Relaxed surfaces of K3Tc2F3O4 (I4/mmm)

Miller indices refer to the conventional cell with roughly a = 3.9 Å, c = 21.6 Å. A slab's termination, or an adsorbate's site, needn't be the most stable one. Unless it was free, the lattice is the bulk crystal's, which may come from another functional.

A (001) slab (6 F, 6 K, 8 O and 4 Tc atoms), relaxed in r2SCAN:
24
Lattice="5.5399 0 0 0 5.5399 0 0 0 23.8442" pbc="T T F"
F 0 0 7.786
F 2.77 2.77 7.786
K 2.77 0 7.944
K 0 2.77 7.944
Tc 0 0 9.821
O 1.385 1.385 9.832
O 4.155 1.385 9.832
Tc 2.77 2.77 9.821
O 1.385 4.155 9.832
O 4.155 4.155 9.832
F 0 0 11.922
K 2.77 0 11.922
K 0 2.77 11.922
F 2.77 2.77 11.922
Tc 0 0 14.023
O 1.385 1.385 14.012
O 4.155 1.385 14.012
Tc 2.77 2.77 14.023
O 1.385 4.155 14.012
O 4.155 4.155 14.012
K 2.77 0 15.9
K 0 2.77 15.9
F 0 0 16.058
F 2.77 2.77 16.058
